Relaxed structures from a DFT study of one Ar atom in hydrogenated amorphous silicon nitride (SiN:H) with 20% H (modelled as Si44N62H26)

They can include metastable forms, forms that only their symmetry keeps from distorting, and reference structures, such as a clean host or a free molecule. Many lattices were held, and may come from another functional. Learned potentials proposed many of the starting structures, and made any amorphous part.

A cell of the film with one added Ar (1 Ar, 26 H, 62 N and 44 Si atoms), relaxed in r2SCAN+rVV10:
133
Lattice="10.9457 0.0126 0.1342 0.0137 10.8447 -0.291 0.1327 -0.2902 11.6509" pbc="T T T"
Si 2.041 7.45 -0.033
Si 4.736 0.777 0.08
N 9.566 9.152 0.053
N 4.504 4.063 0.224
N 3.553 6.494 0.178
N 9.442 6.455 0.342
N 6.51 6.614 0.336
H 1.966 2.826 0.511
N 0.989 3.169 0.474
Si 6.116 3.369 0.536
Si 7.915 5.679 0.742
H 8.047 0.305 1.06
Si 0.108 1.776 1.054
Si 10.121 7.885 1.15
N 5.032 8.74 1.18
N 1.168 0.387 1.309
N 0.946 7.588 1.297
Si 3.884 5.293 1.366
H 1.878 4.265 1.612
N 4.645 0.6 1.789
Si 5.894 7.385 1.763
H 3.182 2.614 1.938
N 2.563 4.759 2.216
N 5.802 3.231 2.32
H 7.57 8.792 2.349
Si 4.431 9.933 2.29
H 9.094 2.099 2.429
N 7.696 5.226 2.393
N 5.067 5.976 2.486
H 9.499 7.946 2.465
N 10.097 2.13 2.629
Si 4.401 2.151 2.568
N 2.795 9.51 2.638
Si 1.516 10.68 2.597
H 8.46 4.611 2.672
Si 1.58 8.196 2.806
N 6.991 8.129 2.875
Si 6.187 4.771 3.111
N 0.422 9.439 3.126
H 0.402 4.75 3.203
Si 1.746 5.09 3.644
N 5.237 10.13 3.826
N 1.281 1.228 3.873
N 1.874 6.865 3.927
Si 10.507 1.541 4.217
N 3.989 1.841 4.218
Ar 9.583 5.721 4.339
Si 6.302 8.856 4.277
N 9.345 0.222 4.485
H 4.824 7.091 4.477
Si 10.399 9.728 4.589
H 2.235 7.189 4.826
Si 2.386 2.159 4.894
N 2.141 3.923 4.929
N 6.267 4.708 4.87
Si 5.174 0.825 4.958
N 6.725 1.58 4.982
N 5.569 7.491 5.058
N 9.649 8.307 5.085
H 10.367 7.614 5.284
N 7.355 9.584 5.402
Si 7.937 0.385 5.52
H 8.858 4.239 5.489
Si 6.75 3.214 5.697
H 1.626 4.125 5.792
N 0.398 10.13 5.842
N 10.677 2.101 5.871
Si 6.363 6.221 5.901
H 3.072 9.687 5.896
N 8.384 3.49 5.964
Si 8.395 8.423 6.212
N 2.157 1.384 6.501
N 4.741 0.801 6.594
N 7.889 6.818 6.588
H 0.212 9.47 6.593
Si 0.519 0.872 6.737
H 5.299 8.929 6.801
Si 3.234 0.101 6.934
Si 9.35 2.452 6.872
N 8.436 0.949 7.077
H 9.931 5.319 7.072
H 2.919 6.469 7.232
N 6.038 3.212 7.312
N 5.574 5.953 7.392
N 8.86 9.116 7.693
Si 8.85 5.973 7.849
N 5.206 8.757 7.798
Si 5.239 1.826 7.917
H 1.014 5.341 8.032
H 9.892 3.092 8.059
N 3.102 6.698 8.212
Si 6.227 4.664 8.299
Si 4.77 7.197 8.335
Si 8.99 -0.083 8.385
N 10.587 0.586 8.416
H 7.687 2.458 8.481
H 8.437 8.648 8.494
N 3.336 -0.12 8.639
N 6.079 0.607 8.791
N 7.893 4.894 8.79
H 10.3 7.569 8.84
Si 5.004 10.148 8.767
N 4.096 2.427 9.113
Si 1.967 5.754 9.09
N 9.681 6.813 9.132
H 1.438 9.541 9.243
N 7.987 2.349 9.444
Si 2.936 1.266 9.594
N 1.36 1.956 9.592
N 5.31 4.774 9.714
Si 0.232 0.709 9.861
Si 8.575 3.799 10.038
N 2.402 4.349 10.02
N 5.114 7.407 9.999
N 1.027 10.104 9.985
N 8.344 -0.221 10.08
Si 7.131 1.016 10.069
Si 4.033 3.768 10.173
N 10.349 4.201 10.225
Si 0.983 3.398 10.446
N 1.095 6.588 10.356
Si 10.413 5.954 10.479
N 5.258 9.957 10.477
Si 5.295 6.019 10.91
H 9.428 8.344 10.857
N 3.245 0.763 11.211
Si 4.61 8.56 11.172
N 2.889 8.721 11.293
Si 2.13 10.272 11.288
Si 9.143 10.479 11.346
N 6.205 1.542 11.433
N 10.245 0.989 11.47
N 7.753 3.888 11.585

A cell of the film with one added Ar (1 Ar, 26 H, 62 N and 44 Si atoms), relaxed in r2SCAN+rVV10:
133
Lattice="10.9457 0.0126 0.1342 0.0137 10.8447 -0.291 0.1327 -0.2902 11.6509" pbc="T T T"
N 7.648 4.145 0.004
Si 2.075 7.408 -0.031
Si 4.755 0.747 0.112
N 9.554 9.111 0.065
N 3.571 6.443 0.222
N 4.483 3.996 0.285
N 9.463 6.426 0.353
N 6.528 6.546 0.434
H 1.995 2.812 0.54
N 1.01 3.118 0.465
H 7.995 0.384 0.604
Si 6.129 3.326 0.57
Si 7.962 5.634 0.831
Si 0.141 1.711 1.03
Si 10.172 7.85 1.145
N 5.064 8.698 1.246
N 1.187 0.322 1.29
N 0.976 7.554 1.291
Si 3.812 5.229 1.426
H 1.726 4.284 1.613
N 4.595 0.579 1.824
Si 5.867 7.302 1.851
H 3.196 2.674 2.046
N 2.384 4.81 2.223
Si 4.426 9.899 2.336
H 9.185 2.304 2.433
N 5.85 3.19 2.356
H 9.515 7.849 2.449
N 7.754 5.261 2.515
N 5.03 5.877 2.535
H 7.611 8.592 2.502
Ar 7.432 0.177 2.594
Si 4.419 2.136 2.613
N 10.159 2.061 2.624
N 2.799 9.459 2.64
Si 1.524 10.618 2.578
Si 1.61 8.148 2.809
N 6.941 8.009 3.009
H 8.587 5.077 3.071
N 0.417 9.374 3.078
Si 6.214 4.729 3.165
H 0.168 4.983 3.558
Si 1.649 5.113 3.717
N 1.317 1.147 3.866
N 5.184 10.087 3.904
N 1.947 6.864 3.956
Si 10.544 1.456 4.213
N 4.023 1.83 4.264
H 9.506 7.479 4.261
Si 6.241 8.806 4.366
N 9.415 0.141 4.553
Si 10.437 9.596 4.58
H 4.663 7.123 4.699
Si 2.396 2.102 4.893
N 2.076 3.86 4.912
N 6.265 4.667 4.92
H 1.975 7.23 4.909
Si 5.191 0.801 5.007
N 6.753 1.537 5.038
N 9.73 8.118 5.021
N 5.504 7.463 5.177
N 7.373 9.523 5.422
Si 7.973 0.324 5.541
H 8.885 4.314 5.508
Si 6.802 3.179 5.723
N 8.468 3.456 5.848
H 1.511 4.008 5.757
N 0.41 10.015 5.824
N 10.742 2.03 5.86
Si 6.343 6.171 5.948
H 3.129 9.617 5.958
Si 8.462 8.318 6.144
N 2.189 1.294 6.49
N 7.915 6.733 6.546
N 4.78 0.774 6.641
H 0.393 9.307 6.554
Si 0.56 0.77 6.704
Si 9.409 2.432 6.818
H 5.36 8.869 6.872
Si 3.286 0.05 6.968
H 9.964 5.26 7.044
N 8.476 0.938 7.075
N 6.117 3.176 7.348
H 2.969 6.492 7.273
N 5.615 5.904 7.468
N 9.014 9.045 7.574
Si 8.896 5.915 7.837
N 5.267 8.712 7.871
Si 5.301 1.797 7.952
H 9.894 3.069 8.033
H 1.065 5.309 8.032
Si 9.078 -0.154 8.301
N 3.147 6.681 8.263
N 10.661 0.532 8.375
Si 6.281 4.613 8.358
Si 4.821 7.156 8.404
H 8.605 8.579 8.386
H 7.884 2.317 8.52
N 3.384 -0.161 8.671
N 6.117 0.569 8.828
N 7.948 4.852 8.816
H 10.328 7.536 8.845
Si 5.049 10.112 8.815
N 4.144 2.403 9.131
Si 2.002 5.719 9.103
N 9.717 6.767 9.116
H 1.497 9.475 9.232
N 8.021 2.32 9.524
Si 2.987 1.239 9.6
N 1.414 1.928 9.571
N 8.436 10.551 9.644
Si 0.308 0.665 9.813
N 5.372 4.713 9.791
N 2.436 4.316 10.038
N 1.078 10.049 9.961
Si 7.192 0.952 10.091
Si 8.606 3.77 10.093
N 5.173 7.352 10.07
Si 4.063 3.727 10.213
N 10.381 4.168 10.246
Si 1.017 3.357 10.444
N 1.121 6.552 10.363
Si 10.436 5.926 10.482
N 5.305 9.918 10.53
Si 5.33 5.962 10.984
H 9.063 8.253 11.124
N 3.275 0.728 11.217
Si 4.66 8.519 11.226
Si 9.229 10.428 11.184
N 2.935 8.676 11.304
Si 2.17 10.224 11.276
N 10.321 0.936 11.412
N 6.236 1.497 11.459

A cell of the film (26 H, 62 N and 44 Si atoms), relaxed in r2SCAN+rVV10:
132
Lattice="10.9457 0.0126 0.1342 0.0137 10.8447 -0.291 0.1327 -0.2902 11.6509" pbc="T T T"
N 7.641 4.161 -0.003
Si 2.061 7.423 -0.024
Si 4.753 0.76 0.105
N 9.592 9.12 0.051
N 3.559 6.461 0.218
N 4.486 4.031 0.277
N 9.465 6.432 0.355
N 6.523 6.564 0.405
H 1.976 2.814 0.545
N 0.995 3.135 0.482
Si 6.123 3.351 0.568
Si 7.954 5.657 0.816
H 8.052 0.265 1.033
Si 0.117 1.736 1.054
Si 10.158 7.862 1.148
N 5.051 8.715 1.218
N 1.177 0.35 1.303
N 0.972 7.561 1.305
Si 3.82 5.258 1.427
H 1.754 4.28 1.633
N 4.654 0.596 1.818
Si 5.883 7.34 1.818
H 3.21 2.66 2.005
N 2.412 4.809 2.242
Si 4.444 9.921 2.316
H 9.123 2.19 2.435
N 5.847 3.219 2.351
H 9.5 7.904 2.447
H 7.52 8.788 2.39
N 7.751 5.299 2.507
N 5.047 5.92 2.524
Si 4.429 2.149 2.605
N 10.121 2.088 2.634
N 2.809 9.494 2.64
Si 1.52 10.643 2.589
Si 1.619 8.17 2.813
N 6.974 8.107 2.93
H 8.59 5.03 3.017
N 0.429 9.391 3.102
Si 6.216 4.758 3.154
H 0.181 5.016 3.55
Si 1.66 5.135 3.723
N 1.29 1.176 3.868
N 5.232 10.116 3.863
N 1.97 6.884 3.956
Si 10.51 1.467 4.209
N 4 1.836 4.25
H 9.477 7.47 4.321
Si 6.277 8.832 4.327
N 9.354 0.143 4.483
H 4.739 7.105 4.597
Si 10.399 9.611 4.568
Si 2.373 2.117 4.896
N 2.062 3.877 4.925
N 6.262 4.684 4.908
H 2.056 7.251 4.905
Si 5.184 0.815 4.986
N 6.744 1.552 5
N 5.549 7.468 5.113
N 9.708 8.14 5.053
N 7.36 9.539 5.434
Si 7.952 0.336 5.523
H 8.883 4.306 5.492
Si 6.786 3.193 5.707
H 1.493 4.027 5.766
N 0.332 10.045 5.837
N 10.694 2.024 5.861
N 8.443 3.477 5.873
Si 6.353 6.188 5.934
H 3.098 9.639 5.942
Si 8.44 8.35 6.183
N 2.149 1.307 6.497
N 4.755 0.789 6.622
N 7.912 6.751 6.559
H 0.317 9.326 6.555
Si 0.512 0.786 6.728
Si 9.373 2.433 6.833
H 5.356 8.889 6.853
Si 3.258 0.068 6.96
N 8.447 0.934 7.075
H 9.958 5.269 7.052
N 6.094 3.186 7.335
H 2.954 6.465 7.263
N 5.599 5.924 7.444
N 8.932 9.077 7.639
Si 8.885 5.923 7.839
N 5.24 8.727 7.85
Si 5.27 1.809 7.94
H 9.884 3.075 8.035
H 1.044 5.313 8.043
N 3.13 6.678 8.249
Si 6.259 4.632 8.34
Si 9.013 -0.124 8.367
N 10.606 0.547 8.415
Si 4.799 7.169 8.386
H 8.561 8.575 8.446
H 7.775 2.404 8.512
N 3.363 -0.147 8.665
N 6.099 0.586 8.816
N 7.927 4.866 8.813
H 10.36 7.508 8.818
Si 5.029 10.126 8.801
N 4.116 2.41 9.128
Si 1.989 5.726 9.106
N 9.714 6.777 9.119
H 1.465 9.512 9.243
N 8.012 2.33 9.495
Si 2.958 1.244 9.608
N 1.379 1.928 9.599
N 5.349 4.728 9.769
N 8.377 10.577 9.77
Si 0.253 0.677 9.857
N 2.419 4.322 10.042
N 1.054 10.074 9.983
Si 7.157 0.987 10.091
Si 8.593 3.78 10.087
N 5.145 7.365 10.052
Si 4.048 3.738 10.209
N 10.367 4.173 10.246
N 1.112 6.562 10.367
Si 1 3.367 10.458
Si 10.432 5.926 10.486
N 5.284 9.934 10.513
H 9.413 8.298 10.879
Si 5.313 5.974 10.969
N 3.265 0.741 11.226
Si 4.638 8.534 11.206
N 2.914 8.693 11.302
Si 2.152 10.242 11.289
Si 9.164 10.443 11.332
N 10.26 0.955 11.463
N 6.221 1.526 11.453

A cell of the film with one added Ar (1 Ar, 26 H, 62 N and 44 Si atoms), relaxed in r2SCAN+rVV10:
133
Lattice="11.3956 -0.1484 0.1518 -0.1483 11.091 -0.0746 0.1514 -0.0749 10.7624" pbc="T T T"
N 1.531 4.748 0.127
N 7.657 5.655 0.198
Si 8.643 2.431 0.349
N 1.593 10.501 0.355
N 5.615 3.979 0.451
Si 3.829 7.24 0.523
N 6.026 10.245 0.458
H 2.598 10.487 0.524
N 9.849 1.223 0.552
Si 11.039 2.418 0.738
N 9.78 3.67 0.881
Si 6.657 6.9 0.949
N 7.253 1.719 1.053
H 3.622 5.927 1.138
N 0.719 7.423 1.086
Si 7.547 9.734 1.113
Si 0.725 9.27 1.254
N 10.554 9.881 1.336
Si 8.818 5.004 1.432
N 3.29 3.062 1.467
H 3.514 8.309 1.499
Si 1.713 3.87 1.598
N 7.616 8.128 1.688
N 0.713 2.438 1.886
Si 5.99 4.444 2.146
N 9.637 6.281 2.238
N 5.795 6.153 2.272
Si -0.025 6.433 2.337
N 8.069 10.772 2.436
H 5.079 0.177 2.526
N 7.712 4.261 2.567
N 0.637 4.851 2.563
Si 7.216 1.162 2.71
N 5.413 1.091 2.839
Si 9.768 10.365 2.813
Si 4.102 2.273 2.864
N 1.281 9.274 2.869
Si 8.688 7.588 2.985
H 1.671 10.175 3.126
Si 0.947 1.598 3.314
N 5.019 3.69 3.42
N 2.707 1.47 3.566
H 5.233 8.252 3.592
N 9.776 8.807 3.567
N 11.211 0.163 3.73
Si 5.843 6.954 3.827
N 0.18 7.049 3.905
Si 0.023 8.712 3.923
N 7.9 2.033 4.086
Si 0.15 4.195 4.109
Si 8.197 3.802 4.173
N 7.537 7.166 4.209
H 2.919 1.091 4.492
Ar 4.219 10.092 4.549
N 0.422 2.586 4.606
N 9.837 4.371 4.782
Si 5.291 4.367 5.003
N 1.448 4.925 5.008
N 4.884 6.103 5.069
H 7.874 6.742 5.071
N 7 4.401 5.294
Si 1.02 6.521 5.273
Si 10.851 10.899 5.347
N 9.3 0.032 5.442
N 0.211 9.462 5.456
Si 8.019 1.203 5.624
N 2.333 7.551 5.589
H 6.916 10.18 5.597
H 1.83 4.464 5.832
H 8.795 10.4 5.992
N 6.919 -0.034 6.173
Si 0.562 2.424 6.301
H 4.995 2.469 6.325
N 4.626 3.426 6.316
Si 3.777 6.784 6.259
Si 1.698 9.028 6.316
H 2.539 10.215 6.339
Si 10.16 4.911 6.466
N 0.196 0.766 6.667
N 11.209 6.324 6.69
H 1.962 2.613 6.771
N 7.806 2.444 6.892
H 4.31 0.013 6.962
Si 7.349 4.134 6.971
N 10.997 3.532 7.15
H 9.676 9.109 7.113
N 8.702 5.151 7.309
N 3.488 5.482 7.392
N 4.164 8.064 7.367
H 5.145 8.261 7.586
N 4.866 0.396 7.725
N 9.273 9.83 7.715
Si 6.286 10.865 7.73
Si 4.49 4.176 7.898
H 8.557 6 7.851
H 2.38 1.145 7.986
H 11.432 3.86 8.017
Si 0.109 7.36 8.007
N 1.489 8.452 7.951
Si 10.551 0.046 8.126
H 10.232 2.27 8.203
H 3.101 5.912 8.236
H 1.489 4.208 8.336
N 6.208 4.444 8.344
N 9.715 1.433 8.514
Si 8.133 1.947 8.504
H 10.339 8.007 8.45
N 6.547 9.293 8.516
N 2.496 0.482 8.747
Si 3.068 8.36 8.708
H 8.399 7.626 8.933
Si 8.245 9.097 8.892
N 7.107 0.743 9.071
Si 4.067 0.207 9.212
N 3.678 3.461 9.299
N 0.274 6.264 9.284
N 11.185 10.598 9.466
Si 1.951 3.585 9.559
N 3.991 9.598 9.585
N 8.117 3.141 9.713
H 10.817 5.614 9.691
Si 1.332 0.447 9.938
N 2.863 7.144 9.937
Si 6.946 4.357 9.988
Si 5.584 9.087 9.987
N 0.99 2.208 10.062
N 8.639 9.799 10.406
N 4.801 1.222 10.455
Si 1.419 6.376 10.523
Si 6.442 0.728 10.697
N 5.599 7.486 10.653
Si 4.42 2.904 10.783
Si 10.079 10.599 10.756

A cell of the film with one added Ar (1 Ar, 26 H, 62 N and 44 Si atoms), relaxed in r2SCAN+rVV10:
133
Lattice="11.3956 -0.1484 0.1518 -0.1483 11.091 -0.0746 0.1514 -0.0749 10.7624" pbc="T T T"
N 1.522 4.761 0.119
N 7.642 5.66 0.199
Si 8.625 2.435 0.398
N 1.584 10.528 0.365
N 5.607 3.982 0.456
Si 3.815 7.228 0.496
N 5.986 10.262 0.501
N 9.847 1.244 0.586
H 2.583 10.544 0.568
Si 11.036 2.44 0.747
N 9.769 3.677 0.913
Si 6.635 6.915 0.922
N 7.224 1.725 1.1
H 3.601 5.899 1.064
N 0.727 7.432 1.078
Si 7.519 9.765 1.13
Si 0.723 9.281 1.251
N 10.546 9.88 1.341
Si 8.807 5.013 1.434
N 3.292 3.069 1.486
H 3.495 8.273 1.495
Si 1.717 3.874 1.593
N 7.612 8.141 1.638
N 0.72 2.438 1.887
Si 5.97 4.465 2.147
N 5.729 6.182 2.235
N 9.653 6.29 2.198
Si -0.016 6.432 2.32
N 8.054 10.765 2.469
N 7.695 4.287 2.579
N 0.638 4.849 2.553
H 5.049 0.098 2.744
Si 7.196 1.143 2.751
Si 9.757 10.359 2.82
N 5.401 1.038 2.94
Si 4.105 2.246 2.882
Si 8.694 7.588 2.915
N 1.278 9.274 2.866
H 1.674 10.168 3.133
Si 0.953 1.571 3.302
N 5.031 3.677 3.423
N 2.715 1.387 3.536
N 9.768 8.793 3.555
N 11.192 0.16 3.735
H 5.225 8.336 3.714
Si 5.816 6.978 3.792
N 0.182 7.039 3.89
Si 0.015 8.701 3.91
N 7.899 2.028 4.104
Si 0.166 4.174 4.096
N 7.538 7.087 4.073
Si 8.2 3.792 4.178
H 2.952 0.906 4.408
N 0.46 2.569 4.596
N 9.851 4.348 4.781
H 7.893 6.515 4.831
Si 5.306 4.37 5.005
N 1.473 4.908 4.979
N 4.881 6.101 5.035
Si 1.034 6.501 5.247
N 7.023 4.407 5.317
Si 10.838 10.877 5.35
N 0.214 9.447 5.442
N 9.283 0 5.452
Si 8.008 1.182 5.639
N 2.349 7.529 5.556
H 6.852 10.168 5.61
H 1.845 4.452 5.811
H 8.768 10.362 5.988
H 2.662 10.168 6.086
N 6.884 -0.039 6.181
Si 3.793 6.793 6.244
Si 1.74 9.029 6.242
Si 0.607 2.385 6.286
H 4.982 2.471 6.32
N 4.634 3.436 6.317
Si 10.202 4.863 6.468
N 0.192 0.744 6.666
N 11.238 6.289 6.672
H 2.012 2.553 6.754
Ar 7.113 7.36 6.805
N 7.801 2.41 6.909
H 4.309 0.05 6.961
Si 7.375 4.1 6.989
N 11.061 3.496 7.132
H 9.621 9.122 7.157
N 4.141 8.105 7.344
N 8.773 5.035 7.367
N 3.537 5.509 7.403
H 5.103 8.346 7.583
N 4.85 0.434 7.736
N 9.242 9.857 7.756
Si 6.269 10.904 7.755
H 0.084 3.968 7.855
Si 4.507 4.179 7.901
N 1.49 8.499 7.893
H 2.369 1.168 7.988
H 8.689 5.813 8.014
Si 0.115 7.384 7.955
Si 10.545 0.055 8.138
H 10.239 2.283 8.179
H 1.507 4.235 8.326
H 3.171 5.951 8.252
N 6.225 4.425 8.352
H 10.309 7.995 8.352
N 9.731 1.454 8.526
Si 8.143 1.953 8.534
N 6.523 9.369 8.589
N 2.476 0.491 8.738
Si 3.048 8.391 8.689
Si 8.222 9.164 8.963
N 7.088 0.781 9.099
H 8.405 7.705 9.111
Si 4.046 0.226 9.217
N 3.678 3.472 9.302
N 0.262 6.319 9.267
N 11.175 10.609 9.484
Si 1.95 3.601 9.553
N 3.962 9.618 9.584
H 10.789 5.698 9.677
N 8.121 3.139 9.751
Si 1.323 0.465 9.942
N 2.848 7.161 9.905
Si 6.943 4.349 10
Si 5.549 9.12 10.017
N 0.984 2.228 10.062
N 8.606 9.907 10.445
N 4.778 1.23 10.473
Si 1.41 6.394 10.504
N 5.578 7.501 10.631
Si 6.419 0.74 10.727
Si 4.41 2.913 10.792
Si 10.077 10.631 10.78

A cell of the film with one added Ar (1 Ar, 26 H, 62 N and 44 Si atoms), relaxed in r2SCAN+rVV10:
133
Lattice="11.3956 -0.1484 0.1518 -0.1483 11.091 -0.0746 0.1514 -0.0749 10.7624" pbc="T T T"
Si 4.261 2.966 0.062
N 1.536 4.743 0.159
N 7.662 5.626 0.225
Si 8.622 2.401 0.394
Si 3.918 7.151 0.364
N 1.597 10.465 0.357
N 5.619 3.954 0.492
N 6.027 10.225 0.463
H 2.601 10.451 0.534
N 9.832 1.192 0.57
Si 11.025 2.383 0.765
H 3.871 5.755 0.755
N 9.764 3.632 0.931
Si 6.677 6.892 0.952
N 7.224 1.696 1.099
N 0.696 7.394 1.093
Si 7.548 9.72 1.118
Si 0.722 9.24 1.259
N 10.555 9.861 1.347
H 3.586 8.164 1.388
N 3.282 3.045 1.513
Si 8.806 4.975 1.465
Si 1.687 3.84 1.626
N 7.621 8.12 1.7
N 0.714 2.39 1.902
Si 5.982 4.45 2.181
N 5.806 6.177 2.297
N 9.614 6.264 2.259
Si 11.338 6.253 2.504
N 8.068 10.748 2.451
N 7.697 4.252 2.604
N 0.55 4.792 2.573
H 5.041 0.088 2.762
Si 7.2 1.122 2.752
Si 9.768 10.345 2.823
N 5.4 1.028 2.948
Si 4.101 2.238 2.91
N 1.293 9.238 2.871
Ar 2.975 6.308 3.03
Si 8.683 7.58 3.002
H 1.685 10.139 3.128
Si 0.948 1.562 3.338
N 5.017 3.675 3.451
N 2.709 1.405 3.593
N 9.779 8.791 3.58
N 11.212 0.13 3.744
H 5.181 8.296 3.757
N 0.161 7.025 3.921
Si 5.844 6.975 3.877
Si 0.026 8.692 3.926
N 7.9 2.012 4.107
Si 0.098 4.159 4.131
Si 8.186 3.778 4.204
N 7.536 7.18 4.236
H 2.938 0.953 4.482
N 0.408 2.555 4.622
N 9.812 4.344 4.822
Si 5.302 4.347 5.042
N 1.366 4.896 5.054
N 4.932 6.088 5.136
H 7.874 6.782 5.109
N 7.004 4.373 5.331
Si 0.975 6.499 5.311
Si 10.85 10.874 5.361
N 9.298 0.012 5.459
N 0.232 9.446 5.455
Si 8.016 1.183 5.643
N 2.323 7.489 5.619
H 6.885 10.166 5.591
H 1.787 4.427 5.852
H 8.787 10.377 6.003
H 2.692 10.133 6.093
N 6.894 -0.045 6.164
Si 0.553 2.406 6.318
N 4.624 3.408 6.349
Si 3.785 6.756 6.291
Si 1.747 9.015 6.265
H 4.981 2.447 6.356
Si 10.148 4.893 6.506
N 0.2 0.743 6.682
N 11.168 6.337 6.72
H 1.953 2.604 6.785
N 7.805 2.416 6.922
H 4.309 0.028 6.965
Si 7.346 4.105 7.007
H 9.682 9.096 7.113
N 10.987 3.511 7.18
N 8.694 5.121 7.357
N 3.493 5.464 7.427
N 4.169 8.062 7.36
H 5.151 8.26 7.575
N 4.863 0.404 7.735
N 9.281 9.816 7.718
Si 6.281 10.866 7.73
Si 4.488 4.155 7.933
H 8.539 5.977 7.884
N 1.504 8.508 7.921
H 2.377 1.137 8.002
H 11.434 3.836 8.042
Si 0.122 7.398 8.015
Si 10.556 0.027 8.139
H 10.233 2.25 8.24
H 3.096 5.9 8.265
H 1.484 4.193 8.368
N 6.205 4.413 8.38
N 9.716 1.409 8.538
Si 8.134 1.924 8.535
H 10.37 8.048 8.512
N 6.555 9.294 8.496
Si 3.069 8.378 8.69
N 2.494 0.466 8.756
H 8.399 7.61 8.915
Si 8.247 9.082 8.886
N 7.095 0.728 9.094
Si 4.069 0.204 9.224
N 3.673 3.445 9.337
N 0.293 6.275 9.274
N 11.187 10.58 9.481
Si 1.947 3.57 9.591
N 4.007 9.59 9.582
H 10.806 5.682 9.686
N 8.113 3.108 9.752
N 2.851 7.133 9.882
Si 1.334 0.426 9.954
Si 6.944 4.329 10.021
Si 5.609 9.086 9.969
N 0.985 2.19 10.088
N 8.639 9.771 10.409
N 4.791 1.209 10.482
Si 1.42 6.37 10.527
N 5.684 7.471 10.572
Si 6.428 0.711 10.724
Si 10.076 10.573 10.765

A cell of the film with one added Ar (1 Ar, 26 H, 62 N and 44 Si atoms), relaxed in r2SCAN+rVV10:
133
Lattice="11.3956 -0.1484 0.1518 -0.1483 11.091 -0.0746 0.1514 -0.0749 10.7624" pbc="T T T"
N 1.486 4.784 0.1
N 7.645 5.699 0.221
N 1.557 10.533 0.346
Si 8.606 2.47 0.381
N 9.821 1.265 0.527
N 5.604 4.028 0.458
Si 3.798 7.255 0.523
N 6.016 10.267 0.47
H 2.53 10.606 0.64
Si 11.012 2.47 0.694
N 9.753 3.711 0.883
Si 6.633 6.927 0.976
N 7.221 1.754 1.095
H 3.599 5.938 1.131
N 0.686 7.449 1.073
Si 7.537 9.754 1.12
Si 0.692 9.289 1.234
N 10.526 9.906 1.334
N 3.278 3.155 1.449
Si 8.797 5.041 1.444
H 3.474 8.314 1.504
Si 1.69 3.917 1.569
N 7.592 8.155 1.708
N 0.66 2.504 1.856
Si 5.96 4.477 2.163
N 5.765 6.196 2.308
N 9.616 6.31 2.259
Si -0.042 6.459 2.335
N 8.055 10.792 2.441
H 5.072 0.115 2.604
N 7.69 4.286 2.57
N 0.648 4.894 2.558
Si 7.193 1.165 2.74
Si 4.084 2.24 2.786
N 1.256 9.297 2.848
Si 9.745 10.382 2.81
N 5.393 1.045 2.888
Si 8.667 7.618 3.002
N 2.68 1.227 3.139
H 1.587 10.221 3.084
Si 0.948 1.57 3.215
N 4.997 3.673 3.424
N 9.762 8.832 3.578
N 11.169 0.201 3.714
H 2.976 0.443 3.712
H 5.162 8.353 3.724
Si 5.808 7.026 3.853
N 0.175 7.075 3.898
Si 0.011 8.734 3.916
N 7.878 2.046 4.103
Si 0.196 4.178 4.086
Si 8.204 3.81 4.163
N 7.506 7.226 4.226
N 0.611 2.58 4.571
N 9.869 4.332 4.754
Si 5.312 4.402 4.995
N 1.466 4.939 4.992
N 4.885 6.128 5.072
H 7.83 6.792 5.088
Si 1.026 6.529 5.249
N 7.025 4.44 5.279
Si 10.998 -0.162 5.411
N 0.235 9.499 5.436
N 9.294 0.062 5.459
Si 7.998 1.223 5.649
N 2.345 7.545 5.56
H 6.883 10.201 5.615
Ar 3.436 1.181 5.726
H 1.849 4.492 5.823
H 8.787 10.426 6.003
N 6.904 -0.018 6.208
H 2.711 10.092 6.17
Si 0.597 2.44 6.287
Si 3.778 6.807 6.256
Si 1.737 9.029 6.264
H 5.194 2.607 6.413
N 4.735 3.52 6.37
Si 10.169 4.919 6.432
N 0.202 0.792 6.654
N 11.22 6.33 6.665
N 7.764 2.475 6.913
H 1.9 2.716 6.926
Si 7.34 4.177 6.971
N 10.993 3.54 7.1
H 9.647 9.157 7.102
H 4.242 10.85 7.071
N 8.718 5.17 7.287
N 3.466 5.512 7.385
N 4.176 8.081 7.37
H 5.159 8.259 7.594
N 9.256 9.866 7.727
N 4.909 0.299 7.836
H 8.586 6.03 7.815
Si 6.34 10.851 7.791
Si 4.51 4.261 7.925
N 1.511 8.484 7.911
H 2.444 1.202 8.036
H 11.449 3.862 7.961
Si 0.116 7.403 7.961
Si 10.539 0.09 8.115
H 10.205 2.315 8.091
H 3.027 5.933 8.207
H 1.466 4.283 8.331
N 6.223 4.529 8.37
H 10.36 8.077 8.357
N 9.714 1.489 8.473
Si 8.127 1.984 8.524
N 6.572 9.273 8.554
Si 3.07 8.374 8.708
N 2.513 0.499 8.765
H 8.463 7.624 8.947
Si 8.269 9.09 8.915
N 7.142 0.758 9.116
Si 4.067 0.193 9.289
N 3.672 3.51 9.293
N 0.241 6.334 9.264
Si 1.936 3.629 9.535
N 11.167 10.636 9.459
H 10.783 5.675 9.646
N 3.976 9.582 9.636
N 8.091 3.171 9.737
Si 1.318 0.483 9.926
N 2.841 7.154 9.927
N 0.976 2.246 10.028
Si 6.944 4.409 10.005
Si 5.58 9.091 10.009
N 8.636 9.809 10.421
N 4.794 1.261 10.491
Si 1.384 6.411 10.505
Si 6.435 0.756 10.724
N 5.578 7.497 10.676
Si 4.408 2.96 10.777
Si 10.062 10.637 10.753
